Relaxed point defects in B4C (Cm)

Each is one defect in a periodic cell, named by the atoms that it adds and removes. Nearby atoms may have rearranged, and its site needn't be the most stable one. Unless it was free, the lattice is the bulk crystal's, which may come from another functional.

One interstitial B atom (B97C24, charge -2, atomic moments summing to 0.6 μB), relaxed in r2SCAN:
121
Lattice="-4.8624 0 8.8413 -8.7532 -5.5942 -0.0008 8.7532 -5.5942 0.0008" pbc="T T T"
B -8.725 -5.585 0.006
B 0.047 -5.616 0.006
B 4.388 -2.811 0.018
B -3.419 -4.264 0.429
B 0.906 -9.751 0.535
B -3.498 -6.965 0.539
B 0.916 -7.043 0.544
B 5.297 -6.981 0.479
B 5.26 -4.251 0.544
B 0.911 -4.168 0.512
B 0.9 -1.437 0.521
B -6.328 -4.721 1.334
B -4.865 -3.768 1.328
B -1.917 -3.723 1.256
B -1.947 -1.907 1.293
B -0.547 -10.274 1.439
B -1.995 -9.306 1.366
B -4.933 -7.495 1.447
B -1.997 -7.494 1.365
B 3.873 -7.524 1.375
B -6.349 -6.51 1.354
B -0.544 -6.516 1.441
B 2.43 -6.512 1.371
B -0.52 -4.7 1.403
B 2.414 -4.706 1.35
B 3.824 -3.716 1.45
B -0.539 -0.906 1.418
B -3.282 -4.303 2.135
B -3.351 -1.395 2.198
B -3.454 -6.955 2.316
B 0.977 -7.016 2.293
B 5.306 -4.269 2.308
B -7.771 -4.174 2.283
B 0.966 -4.172 2.264
B 0.962 -1.424 2.271
B -4.223 -2.947 2.704
B -2.492 -2.84 2.709
B -2.555 -8.404 2.796
B -6.902 -5.606 2.812
B 1.845 -5.569 2.821
B -4.346 -8.404 2.921
B -8.713 -5.6 2.895
B 0.039 -5.595 2.896
C 1.121 -8.392 3.123
C 5.368 -5.659 3.085
C -3.341 -5.566 3.09
C 1.079 -2.797 3.102
B -0.222 -8.409 3.61
B -0.261 -2.814 3.584
B 4.02 -6.091 3.685
B -4.664 -5.041 3.656
C -1.582 -8.405 4.076
C -5.99 -5.641 4.105
C 2.698 -5.46 4.144
C -1.608 -2.822 4.066
B -4.879 -3.406 4.223
C -4.992 -1.891 4.255
B -6.815 -8.366 4.441
C -5.069 -8.381 4.409
C -9.462 -5.606 4.378
B -2.449 -5.598 4.399
C -0.696 -5.6 4.39
B 6.276 -5.625 4.39
B -6.683 -2.777 4.408
B -1.567 -9.779 4.926
B -5.91 -6.96 4.925
B -1.552 -7.035 4.933
B -1.565 -4.18 4.947
B 2.817 -4.166 4.942
B -1.568 -1.447 4.928
B 2.586 -6.751 5.041
B -6.042 -4.34 5.014
B -3.009 -10.29 5.842
B -4.426 -9.29 5.77
B -4.417 -7.495 5.766
B -8.804 -6.502 5.75
B -0.055 -6.506 5.772
B -8.812 -4.705 5.761
B -0.041 -4.699 5.764
B -4.418 -1.86 5.776
B -7.365 -7.467 5.86
B 1.345 -7.499 5.892
B -2.99 -6.521 5.852
B -2.99 -4.735 5.908
B -4.423 -3.817 5.863
B -7.396 -3.724 5.899
B 1.381 -3.683 5.874
B -2.992 -0.908 5.888
B -5.856 -9.798 6.701
B -1.49 -9.785 6.676
B -5.847 -6.97 6.695
B -1.477 -7.03 6.682
B 2.854 -6.953 6.745
B -5.884 -4.25 6.738
B -1.472 -4.189 6.698
B -1.475 -1.438 6.685
B -4.977 -8.388 7.219
B -9.362 -5.612 7.194
B -0.595 -5.608 7.21
B -4.983 -2.8 7.186
B -6.775 -8.388 7.341
B -11.143 -5.601 7.324
B -2.371 -5.624 7.336
B -6.773 -2.804 7.326
C -1.336 -8.409 7.486
C -1.342 -2.81 7.526
C -5.702 -5.627 7.558
C 3.037 -5.563 7.553
B -2.673 -8.396 7.979
B -7.055 -5.63 7.964
B 1.695 -5.609 8
B -2.693 -2.802 7.978
C -4.006 -8.393 8.505
C -8.396 -5.641 8.454
C 0.354 -5.6 8.492
C -4.028 -2.795 8.49
C -7.498 -8.398 8.832
C -11.862 -5.601 8.816
C -3.091 -5.609 8.826
B -9.197 -2.825 8.785
C -7.457 -2.819 8.766

One interstitial C atom (B96C25, charge +2), loosely relaxed in r2SCAN:
121
Lattice="-4.8624 0 8.8413 -8.7532 -5.5942 -0.0008 8.7532 -5.5942 0.0008" pbc="T T T"
B -4.368 -8.39 0.003
B 0.003 -0.034 0
B 0.857 -9.772 0.535
B -3.492 -6.964 0.531
B 0.864 -7.039 0.532
B 5.126 -6.89 0.49
B -3.549 -4.257 0.493
B 0.922 -4.165 0.52
B 5.256 -4.218 0.53
B 0.951 -1.455 0.522
B -2.191 -1.857 1.225
B -6.315 -6.481 1.339
B 2.359 -6.497 1.345
B -6.371 -4.697 1.346
B 2.414 -4.709 1.344
B -2.034 -3.692 1.289
B -1.993 -9.302 1.361
B -4.925 -7.482 1.434
B -1.988 -7.501 1.354
B 3.756 -7.479 1.424
B -0.576 -6.51 1.442
B -0.481 -4.707 1.442
B -4.96 -3.711 1.427
B 3.817 -3.703 1.439
B -0.582 -10.307 1.458
B -0.44 -0.944 1.488
C -1.056 -2.564 1.901
B -7.665 -7.04 2.313
B -3.422 -6.971 2.279
B 0.939 -7.016 2.287
B 5.241 -6.932 2.29
B -7.806 -4.184 2.289
B -3.438 -4.226 2.284
B 1.017 -4.163 2.296
B 5.321 -4.213 2.282
B -2.55 -8.392 2.805
B -6.884 -5.585 2.805
B 1.838 -5.6 2.803
B -4.351 -8.39 2.919
B -8.686 -5.611 2.947
B 0.038 -5.583 2.929
B -4.426 -2.79 2.891
B -2.653 -2.781 2.923
C 1.061 -8.399 3.103
C -3.294 -5.585 3.095
C 5.447 -5.589 3.107
C 1.122 -2.8 3.13
B -0.356 -2.77 3.266
B -0.276 -8.39 3.601
B -4.625 -5.624 3.614
B 4.111 -5.555 3.617
C -1.614 -8.393 4.096
C -5.965 -5.599 4.105
C 2.769 -5.594 4.098
C -1.619 -2.795 4.128
C -5.075 -8.394 4.413
B 1.936 -8.394 4.423
C -9.438 -5.609 4.412
B -2.425 -5.59 4.424
C -0.694 -5.584 4.404
C -5.09 -2.795 4.399
B 1.943 -2.807 4.442
B -2.424 -0.009 4.429
B -1.559 -9.757 4.949
B -1.56 -7.03 4.947
B -1.55 -4.16 4.949
B -5.934 -6.965 4.965
B 2.815 -6.954 4.95
B -5.932 -4.237 4.951
B 2.82 -4.235 4.964
B -1.546 -1.44 4.956
B -4.42 -9.3 5.777
B -4.421 -7.5 5.777
B 1.369 -7.479 5.849
B -8.796 -6.505 5.778
B -0.053 -6.494 5.769
B -8.802 -4.701 5.77
B -0.048 -4.692 5.766
B -4.426 -3.698 5.769
B -4.426 -1.898 5.768
B -3.001 -10.287 5.857
B -7.379 -7.489 5.867
B -3.006 -6.5 5.855
B -3.005 -4.682 5.853
B -7.382 -3.712 5.853
B 1.373 -3.71 5.869
B -3 -0.914 5.86
B -1.491 -9.772 6.692
B -5.857 -6.975 6.706
B -1.494 -7.014 6.688
B 2.888 -6.972 6.696
B -5.861 -4.222 6.695
B -1.487 -4.166 6.696
B 2.895 -4.227 6.708
B -1.482 -1.428 6.701
B -4.989 -8.4 7.225
B -9.365 -5.597 7.213
B -0.624 -5.588 7.201
B -4.987 -2.799 7.218
B -6.781 -8.397 7.339
B -11.158 -5.6 7.325
B -2.413 -5.595 7.321
B -6.791 -2.797 7.3
C -1.397 -8.393 7.508
C -5.722 -5.591 7.521
C 3.023 -5.613 7.535
C -1.335 -2.799 7.522
B 1.662 -5.551 7.944
B -2.746 -8.394 7.978
B -7.075 -5.629 7.953
B -2.681 -2.81 7.97
C -4.065 -8.406 8.534
C -8.404 -5.603 8.502
C 0.327 -5.564 8.49
C -4.016 -2.806 8.501
C -7.601 -2.798 8.747
C -7.495 -8.393 8.826
B -0.534 -8.39 8.808
C -11.875 -5.599 8.817
B -4.855 -5.595 8.83
C -3.125 -5.6 8.814

One interstitial C atom (B96C25, charge +4), relaxed in r2SCAN:
121
Lattice="-4.8624 0 8.8413 -8.7532 -5.5942 -0.0008 8.7532 -5.5942 0.0008" pbc="T T T"
B 0.843 -9.741 0.533
B 0.849 -7.04 0.53
B 5.227 -6.962 0.526
B -3.513 -6.922 0.517
B 5.24 -4.275 0.519
B -3.526 -4.23 0.525
B 0.838 -4.165 0.492
B 0.843 -1.425 0.495
B -6.472 -6.393 1.31
B 2.276 -4.79 1.314
B -2.024 -3.694 1.321
B -2.022 -1.902 1.322
B -2.019 -9.31 1.354
B -2.023 -7.475 1.356
B -4.992 -7.391 1.402
B 2.378 -6.532 1.369
B -6.38 -4.653 1.365
B -0.612 -4.663 1.43
B 3.777 -3.799 1.4
B -0.61 -0.928 1.433
B -0.593 -10.288 1.454
B 3.81 -7.493 1.452
B -0.591 -6.494 1.456
B -4.945 -3.694 1.452
C 2.867 -2.812 2.194
B 0.919 -9.745 2.293
B 0.925 -7.034 2.291
B 5.326 -6.977 2.281
B -7.86 -6.949 2.272
B -3.42 -6.932 2.294
B 5.349 -4.262 2.293
B -3.425 -4.214 2.28
B 0.884 -4.239 2.273
B -2.571 -8.394 2.805
B -6.953 -5.558 2.823
B 1.799 -5.624 2.825
B -2.493 -2.798 2.789
B -8.75 -5.561 2.943
B 0.001 -5.627 2.943
B -4.329 -2.799 2.937
C 1.554 -2.791 2.934
B -4.398 -8.39 3.029
C 1.043 -8.389 3.125
C -3.303 -5.594 3.101
C 5.448 -5.6 3.105
B -0.038 -2.806 3.117
B -0.3 -8.388 3.625
B 4.114 -5.655 3.632
B -4.637 -5.533 3.624
C -1.338 -2.796 3.956
C -1.66 -8.391 4.089
C -5.99 -5.599 4.09
C 2.76 -5.581 4.092
B 1.939 -8.39 4.427
C -9.447 -5.58 4.408
B -2.424 -5.578 4.423
C -0.702 -5.602 4.406
C -5.084 -2.793 4.401
B -2.424 -0.012 4.425
B -6.77 -8.388 4.5
C -5.042 -8.389 4.522
B -1.482 -4.134 4.885
B -1.486 -1.462 4.881
B -1.574 -9.752 4.957
B -1.573 -7.027 4.956
B 2.806 -6.954 4.957
B -5.932 -6.931 4.988
B -5.944 -4.229 4.953
B 2.828 -4.248 4.987
B -4.415 -9.308 5.824
B -4.416 -7.474 5.814
B -8.79 -6.475 5.764
B -0.056 -6.512 5.777
B -8.808 -4.676 5.775
B -0.039 -4.709 5.767
B -2.987 -4.642 5.821
B -4.432 -3.692 5.762
B -4.432 -1.899 5.76
B -2.987 -0.946 5.825
B -3.004 -10.301 5.861
B -7.394 -7.469 5.858
B 1.367 -7.484 5.863
B -3.003 -6.477 5.864
B -7.384 -3.7 5.862
B 1.36 -3.713 5.863
B -1.498 -9.76 6.701
B -5.877 -6.96 6.722
B -1.497 -7.018 6.699
B 2.884 -6.968 6.701
B -5.868 -4.217 6.697
B -1.478 -4.168 6.672
B 2.882 -4.225 6.722
B -1.48 -1.421 6.674
B -4.996 -8.389 7.245
B -9.378 -5.588 7.21
B -0.625 -5.598 7.21
B -4.999 -2.796 7.215
B -6.802 -8.389 7.328
B -11.166 -5.601 7.31
B -2.412 -5.582 7.308
B -6.794 -2.796 7.328
C -1.39 -8.389 7.53
C -5.751 -5.585 7.527
C 2.998 -5.6 7.529
C -1.337 -2.792 7.509
B -2.72 -2.793 7.884
B -2.734 -8.394 7.996
B -7.102 -5.561 7.975
B 1.647 -5.629 7.975
C -4.07 -8.387 8.538
C -8.439 -5.593 8.507
C 0.311 -5.601 8.507
C -4.027 -2.794 8.501
C -7.533 -8.391 8.815
B -0.509 -8.393 8.84
C -11.921 -5.57 8.79
B -4.885 -5.596 8.829
C -3.167 -5.604 8.789
B 3.866 -5.593 8.832
C -7.532 -2.798 8.803
B -0.45 -2.801 8.764

One interstitial C atom (B96C25, charge -2), loosely relaxed in r2SCAN:
121
Lattice="-4.8624 0 8.8413 -8.7532 -5.5942 -0.0008 8.7532 -5.5942 0.0008" pbc="T T T"
B -4.376 -8.379 0.008
B 4.295 -8.367 0.015
B -0.002 -0.015 0.013
B 0.854 -9.762 0.536
B 0.891 -7.048 0.513
B -3.514 -6.926 0.531
B 5.22 -6.947 0.526
B -3.655 -4.227 0.529
B 0.848 -4.176 0.478
B 5.246 -4.226 0.532
B 0.88 -1.442 0.546
B -0.869 -4.811 0.931
B -2.126 -3.668 1.231
B -2.003 -9.311 1.35
B -1.992 -7.532 1.307
B -0.598 -6.545 1.3
B 2.369 -6.496 1.349
B 2.389 -4.687 1.331
B -0.581 -10.295 1.443
B -4.944 -7.475 1.444
B 3.767 -7.461 1.442
B -6.375 -6.487 1.358
B -6.4 -4.685 1.359
B 3.808 -3.7 1.439
B -2.031 -1.891 1.355
B -5.008 -3.673 1.451
B -0.572 -0.925 1.451
B 0.923 -9.757 2.285
B -3.419 -6.969 2.274
B 0.91 -6.953 2.272
B 5.293 -6.958 2.282
C -0.429 -4.283 2.324
B -3.465 -4.199 2.27
B 5.322 -4.217 2.281
B 1.157 -4.044 2.266
B 0.956 -1.43 2.313
B -2.547 -8.393 2.792
B -6.938 -5.584 2.803
B 1.87 -5.589 2.782
B -2.599 -2.774 2.823
B -4.345 -8.388 2.917
B -8.732 -5.601 2.92
B -4.373 -2.777 2.914
B 0.013 -5.577 3.024
C 1.064 -8.36 3.094
C -3.284 -5.587 3.098
C 5.462 -5.585 3.107
C 1.141 -2.749 3.152
B -0.356 -3.107 3.266
B -0.272 -8.37 3.577
B -4.629 -5.594 3.576
B 4.117 -5.595 3.572
C -1.605 -8.395 4.095
C -5.969 -5.589 4.085
C 2.795 -5.595 4.1
C -1.599 -2.769 4.074
B -6.799 -8.362 4.442
C -5.062 -8.388 4.415
B 1.938 -8.38 4.421
B -11.174 -5.601 4.435
C -9.445 -5.601 4.408
B -2.417 -5.586 4.437
C -5.083 -2.783 4.404
C -0.675 -5.646 4.476
B -5.931 -4.225 4.946
B -1.534 -1.454 4.939
B -1.55 -9.761 4.96
B -5.911 -6.955 4.966
B -1.558 -7.039 4.973
B 2.82 -6.95 4.955
B 2.831 -4.226 4.954
B -1.57 -4.127 4.951
B -4.415 -9.292 5.784
B -4.425 -7.489 5.79
B -8.78 -6.499 5.772
B -0.053 -6.509 5.805
B -8.787 -4.699 5.774
B -0.048 -4.694 5.775
B -7.378 -3.705 5.849
B -4.432 -3.694 5.775
B -4.425 -1.893 5.778
B -2.988 -10.286 5.871
B -7.368 -7.482 5.862
B 1.374 -7.485 5.856
B -2.999 -6.499 5.864
B -2.997 -4.683 5.861
B 1.383 -3.704 5.855
B -2.981 -0.907 5.869
B -10.212 -7.009 6.702
B -5.88 -6.959 6.702
B -1.49 -7.019 6.708
B 2.881 -6.972 6.703
B -10.218 -4.182 6.708
B -5.871 -4.241 6.696
B -1.485 -4.169 6.696
B 2.894 -4.218 6.701
B -4.993 -8.39 7.221
B -9.277 -5.595 7.235
B -0.605 -5.592 7.218
B -5.003 -2.797 7.215
B -6.787 -8.386 7.324
B -11.125 -5.596 7.341
B -2.379 -5.61 7.325
B -6.813 -2.804 7.318
C -1.392 -8.391 7.517
C -5.736 -5.615 7.472
C 3.014 -5.598 7.534
C -1.356 -2.798 7.531
B -2.725 -8.4 8.003
B 1.67 -5.584 8.006
B -2.705 -2.803 7.989
C -4.051 -8.419 8.514
C -8.356 -5.558 8.548
C 0.331 -5.584 8.513
B -6.826 -5.375 8.507
C -4.043 -2.787 8.495
B -4.737 -5.619 8.68
C -7.515 -8.393 8.813
C -11.879 -5.593 8.828
C -3.076 -5.621 8.777
C -7.603 -2.759 8.789

One interstitial C atom (B96C25, charge -4), loosely relaxed in r2SCAN:
121
Lattice="-4.8624 0 8.8413 -8.7532 -5.5942 -0.0008 8.7532 -5.5942 0.0008" pbc="T T T"
B 4.378 -2.81 0.029
B -0.01 -0.023 0.001
B -2.223 -1.948 0.426
B 0.872 -9.771 0.535
B -3.496 -6.985 0.52
B 0.844 -7.032 0.525
B 0.871 -4.178 0.533
B 5.263 -4.242 0.509
B 0.925 -1.422 0.539
B 5.003 -6.852 0.629
B -3.703 -4.314 0.564
B -1.997 -7.507 1.346
B -6.314 -6.47 1.345
B -1.854 -3.653 1.281
B -1.997 -9.306 1.357
B -4.92 -7.487 1.449
B -0.586 -6.515 1.43
B 2.31 -6.489 1.367
B -6.343 -4.665 1.357
B -0.561 -4.738 1.446
B 2.366 -4.697 1.363
B -0.564 -10.304 1.46
B 3.691 -7.407 1.526
B 3.815 -3.711 1.456
B -4.972 -3.631 1.462
B -0.473 -0.934 1.56
C -1.404 -2.189 1.88
B 0.96 -9.768 2.286
B -7.67 -7.007 2.291
B -3.415 -6.966 2.281
B 0.907 -7.005 2.281
B 5.136 -6.865 2.322
B -3.368 -4.164 2.252
B 0.945 -4.154 2.286
B 5.322 -4.208 2.291
B -2.554 -8.39 2.803
B -6.863 -5.576 2.792
B 1.788 -5.582 2.817
B -4.353 -8.388 2.926
B -8.648 -5.584 2.946
B 0.013 -5.588 2.92
B -4.349 -2.747 2.923
B -2.591 -2.656 2.904
C 1.082 -8.385 3.097
C -3.25 -5.573 3.089
C 5.476 -5.533 3.139
C 1.01 -2.772 3.094
B -0.521 -2.684 3.133
B 4.083 -5.805 3.41
B -4.596 -5.556 3.53
B -0.256 -8.385 3.584
C -1.591 -8.393 4.095
C -5.921 -5.61 4.075
C 2.783 -5.596 4.068
C -1.627 -2.83 4.169
C -5.1 -8.398 4.41
B -11.171 -5.591 4.435
C -9.414 -5.611 4.422
B -2.417 -5.594 4.433
C -0.695 -5.587 4.417
B -6.779 -2.8 4.404
C -5.04 -2.797 4.391
B 1.865 -2.81 4.429
B 2.83 -6.945 4.946
B -5.869 -4.237 4.9
B 2.818 -4.246 4.947
B -1.534 -9.759 4.966
B -5.944 -6.968 4.962
B -1.549 -7.028 4.965
B -1.543 -4.151 4.979
B -1.533 -1.456 4.962
B -4.38 -3.7 5.746
B -4.443 -9.3 5.786
B -4.449 -7.493 5.794
B 1.397 -7.501 5.844
B -8.787 -6.504 5.794
B -0.038 -6.499 5.789
B -8.767 -4.711 5.782
B -0.038 -4.706 5.784
B -7.318 -3.738 5.782
B -4.406 -1.887 5.759
B -2.989 -10.27 5.865
B -7.383 -7.492 5.872
B -3.003 -6.509 5.865
B -2.978 -4.697 5.859
B 1.374 -3.718 5.872
B -2.981 -0.895 5.861
B -5.773 -4.259 6.614
B -1.464 -9.762 6.716
B -1.479 -7.015 6.71
B 2.919 -6.96 6.693
B -5.907 -6.945 6.742
B 2.868 -4.261 6.733
B -1.48 -4.187 6.712
B -1.477 -1.416 6.71
B -4.996 -8.398 7.223
B -9.331 -5.604 7.246
B -0.583 -5.581 7.243
B -6.738 -2.89 7.226
B -4.956 -2.807 7.176
B -6.787 -8.404 7.34
B -11.141 -5.584 7.331
B -2.4 -5.605 7.332
C -1.332 -8.384 7.535
C -5.821 -5.553 7.533
C -1.356 -2.8 7.539
C 2.976 -5.618 7.555
B -2.696 -2.809 8.013
B -2.651 -8.394 8.085
B -7.125 -5.048 8.183
B 1.729 -6.13 8.312
C -4.028 -8.402 8.516
C 0.303 -5.561 8.524
C -4.036 -2.802 8.512
C -8.458 -5.657 8.572
C -7.364 -3.486 8.59
C -7.502 -8.399 8.83
C -11.858 -5.585 8.825
B -4.897 -5.598 8.819
C -3.151 -5.6 8.819
B -9.122 -2.757 8.828

One interstitial C atom (B96C25, charge +1, atomic moments summing to 0.7 μB), loosely relaxed in r2SCAN:
121
Lattice="-4.8624 0 8.8413 -8.7532 -5.5942 -0.0008 8.7532 -5.5942 0.0008" pbc="T T T"
B -4.368 -8.391 0.004
B 0.016 -0.028 0.002
B 0.871 -9.769 0.535
B -3.488 -6.963 0.532
B 0.87 -7.05 0.532
B 5.123 -6.898 0.496
B -3.541 -4.238 0.512
B 0.896 -4.175 0.526
B 5.254 -4.223 0.531
B 0.96 -1.445 0.518
B -2.231 -1.867 1.241
B -6.307 -6.477 1.335
B 2.355 -6.501 1.346
B -6.358 -4.689 1.344
B 2.394 -4.706 1.348
B -1.957 -3.704 1.305
B -1.992 -9.308 1.361
B -4.92 -7.482 1.434
B -1.984 -7.509 1.352
B 3.749 -7.478 1.431
B -0.566 -6.527 1.437
B -0.536 -4.744 1.422
B -4.957 -3.697 1.424
B 3.811 -3.704 1.44
B -0.568 -10.302 1.462
B -0.421 -0.91 1.491
C -1.019 -2.419 1.863
B -7.647 -7.033 2.305
B -3.416 -6.97 2.28
B 0.939 -7.02 2.283
B 5.22 -6.938 2.291
B -7.789 -4.178 2.29
B -3.418 -4.208 2.279
B 0.981 -4.165 2.287
B 5.319 -4.216 2.284
B -2.549 -8.396 2.803
B -6.871 -5.58 2.803
B 1.822 -5.596 2.799
B -4.351 -8.39 2.918
B -8.664 -5.594 2.946
B 0.025 -5.59 2.918
B -4.42 -2.798 2.895
B -2.638 -2.776 2.923
C 1.072 -8.396 3.103
C -3.288 -5.583 3.091
C 5.442 -5.588 3.112
C 1.093 -2.792 3.121
B -0.402 -2.731 3.242
B -0.268 -8.387 3.593
B -4.617 -5.612 3.606
B 4.102 -5.564 3.608
C -1.607 -8.395 4.093
C -5.955 -5.599 4.108
C 2.761 -5.597 4.094
C -1.627 -2.812 4.139
C -5.084 -8.398 4.408
C -9.432 -5.611 4.41
B -2.428 -5.592 4.427
C -0.701 -5.587 4.404
B -6.813 -2.802 4.423
C -5.089 -2.796 4.403
B 1.921 -2.812 4.433
B -2.419 -0.014 4.428
B -1.554 -9.76 4.948
B -1.56 -7.032 4.948
B -5.938 -6.972 4.959
B 2.815 -6.955 4.951
B -5.929 -4.237 4.955
B -1.564 -4.153 4.962
B 2.813 -4.237 4.958
B -1.546 -1.454 4.96
B -4.424 -9.304 5.773
B -4.426 -7.506 5.773
B 1.368 -7.482 5.848
B -8.795 -6.507 5.779
B -0.056 -6.495 5.768
B -8.799 -4.703 5.77
B -0.056 -4.695 5.765
B -4.426 -3.699 5.777
B -4.426 -1.898 5.773
B -2.999 -10.289 5.854
B -7.382 -7.493 5.864
B -3.008 -6.507 5.856
B -3.007 -4.691 5.861
B -7.38 -3.713 5.85
B 1.367 -3.714 5.867
B -2.996 -0.913 5.862
B -1.487 -9.773 6.691
B -5.862 -6.98 6.7
B -1.493 -7.018 6.69
B 2.884 -6.974 6.699
B -5.863 -4.224 6.699
B -1.492 -4.174 6.701
B 2.891 -4.23 6.706
B -1.481 -1.428 6.704
B -4.991 -8.403 7.221
B -9.358 -5.596 7.217
B -0.626 -5.591 7.204
B -4.991 -2.798 7.224
B -6.782 -8.399 7.335
B -11.15 -5.597 7.324
B -2.414 -5.603 7.327
B -6.802 -2.798 7.301
C -1.392 -8.396 7.505
C -5.726 -5.601 7.519
C 3.024 -5.613 7.539
C -1.341 -2.801 7.527
B -2.737 -8.4 7.979
B -7.071 -5.613 7.978
B 1.663 -5.562 7.955
B -2.687 -2.82 7.981
C -4.058 -8.412 8.523
C -8.403 -5.595 8.513
C 0.326 -5.569 8.491
C -4.022 -2.808 8.506
C -7.598 -2.801 8.743
C -7.495 -8.397 8.825
B -0.528 -8.396 8.809
C -11.859 -5.592 8.815
B -4.855 -5.615 8.834
C -3.131 -5.607 8.816

One interstitial C atom (B96C25, charge +3, atomic moments summing to 0.7 μB), loosely relaxed in r2SCAN:
121
Lattice="-4.8624 0 8.8413 -8.7532 -5.5942 -0.0008 8.7532 -5.5942 0.0008" pbc="T T T"
B 0.845 -9.746 0.538
B 0.843 -7.044 0.537
B 5.226 -6.958 0.526
B -3.529 -6.926 0.528
B 5.225 -4.259 0.534
B -3.524 -4.227 0.523
B 0.84 -4.169 0.492
B 0.847 -1.43 0.496
B -5.011 -7.393 1.328
B -6.452 -6.402 1.29
B 2.3 -4.798 1.272
B 3.708 -3.791 1.315
B -2.02 -3.693 1.322
B -2.02 -1.899 1.323
B -2.017 -9.287 1.357
B -2.021 -7.486 1.37
B 3.807 -7.493 1.448
B 2.368 -6.539 1.361
B -6.381 -4.658 1.361
B -0.606 -4.663 1.432
B -4.944 -3.694 1.448
B -0.603 -0.93 1.435
B -0.594 -10.287 1.456
B -0.594 -6.498 1.458
B 0.925 -9.751 2.292
B -7.842 -6.958 2.266
B 0.927 -7.034 2.289
B 5.324 -6.973 2.28
B -3.428 -6.929 2.274
B -3.426 -4.211 2.278
B 0.906 -4.233 2.262
B 5.33 -4.247 2.277
C 2.958 -2.797 2.286
B -2.598 -8.393 2.806
B -6.944 -5.565 2.815
B 1.809 -5.621 2.81
B -2.487 -2.796 2.786
B -8.742 -5.567 2.938
B 0.011 -5.622 2.937
B -4.328 -2.797 2.932
C 1.583 -2.793 2.941
B -4.425 -8.371 3.096
C 1.043 -8.392 3.122
C -3.303 -5.592 3.097
C 5.444 -5.589 3.097
B 0.004 -2.811 3.143
B -0.303 -8.389 3.608
B 4.111 -5.638 3.617
B -4.637 -5.546 3.614
C -1.328 -2.796 3.95
C -1.657 -8.39 4.083
C -5.985 -5.607 4.093
C 2.763 -5.576 4.093
B 1.94 -8.391 4.425
C -9.445 -5.577 4.404
B -2.422 -5.583 4.415
C -0.696 -5.605 4.403
C -5.081 -2.793 4.398
B -2.425 -0.006 4.416
B -6.772 -8.389 4.519
C -5.027 -8.382 4.575
B -1.48 -4.137 4.879
B -1.479 -1.457 4.875
B -1.572 -9.75 4.953
B -1.572 -7.03 4.952
B 2.809 -6.953 4.954
B -5.932 -6.936 5.005
B -5.94 -4.231 4.95
B 2.828 -4.245 5.002
B -4.42 -7.474 5.85
B -8.792 -6.473 5.767
B -0.055 -6.513 5.777
B -8.807 -4.676 5.774
B -0.041 -4.713 5.767
B -2.985 -4.648 5.813
B -4.429 -3.694 5.759
B -4.43 -1.899 5.758
B -2.986 -0.941 5.815
B -3.004 -10.298 5.86
B -4.419 -9.306 5.852
B -7.398 -7.472 5.869
B 1.369 -7.485 5.859
B -3.003 -6.479 5.864
B -7.382 -3.701 5.859
B 1.357 -3.713 5.872
B -1.499 -9.761 6.699
B -5.885 -6.962 6.74
B -1.497 -7.017 6.697
B 2.885 -6.969 6.698
B -5.866 -4.218 6.695
B -1.479 -4.169 6.66
B 2.874 -4.226 6.737
B -1.481 -1.421 6.659
B -9.379 -5.588 7.209
B -0.626 -5.596 7.21
B -4.996 -2.796 7.21
B -6.811 -8.392 7.342
B -5.01 -8.391 7.268
B -11.168 -5.603 7.305
B -2.416 -5.585 7.304
B -6.792 -2.797 7.323
C -1.394 -8.389 7.53
C -5.759 -5.581 7.534
C 2.991 -5.606 7.537
C -1.351 -2.796 7.477
B -2.719 -2.797 7.899
B -2.736 -8.394 8.005
B -7.107 -5.567 7.987
B 1.642 -5.617 7.99
C -4.07 -8.394 8.547
C -8.443 -5.591 8.509
C 0.306 -5.592 8.513
C -4.03 -2.798 8.498
C -7.56 -8.398 8.81
B -0.507 -8.391 8.839
C -11.923 -5.568 8.788
B -4.889 -5.6 8.834
C -3.176 -5.622 8.784
B 3.866 -5.596 8.837
C -7.53 -2.795 8.801
B -0.475 -2.79 8.751
